Relaxed crystal structures

SiS (Pmna), relaxed in r2SCAN+rVV10:
{"group": "Pmna", "cell": {"a": 10.029, "b": 7.176, "c": 4.995}, "sites": [["Si", "8i", 0.1758, 0.1563, 0.9329], ["S", "4g", 0.25, 0.3319, 0.25], ["S", "4h", 0, 0.2673, 0.7503]]}

SiS (C2/c), relaxed in r2SCAN+rVV10:
{"group": "C2/c", "cell": {"a": 4.881, "b": 14.612, "c": 7.19, "beta": 137.5}, "sites": [["Si", "8f", -0.0017, 0.0696, 0.918], ["S", "4e", 0, 0.6549, 0.25], ["S", "4e", 0, 0.345, 0.25]]}

GeO (Pnma), relaxed in r2SCAN+rVV10:
{"group": "Pnma", "cell": {"a": 9.006, "b": 2.974, "c": 4.598}, "sites": [["Ge", "4c", 0.1331, 0.25, 0.2457], ["O", "4c", 0.2548, 0.25, 0.9035]]}

SiO (Pmna), relaxed in r2SCAN+rVV10:
{"group": "Pmna", "cell": {"a": 8.725, "b": 6.331, "c": 4.599}, "sites": [["Si", "8i", 0.1727, 0.1877, 0.9579], ["O", "4g", 0.25, 0.2984, 0.25], ["O", "4h", 0, 0.2821, 0.8997]]}

SiO (Pnma), relaxed in r2SCAN+rVV10:
{"group": "Pnma", "cell": {"a": 5.053, "b": 3.994, "c": 6.186}, "sites": [["Si", "4c", 0.0331, 0.25, 0.0996], ["O", "4c", 0.3395, 0.25, 0.1868]]}
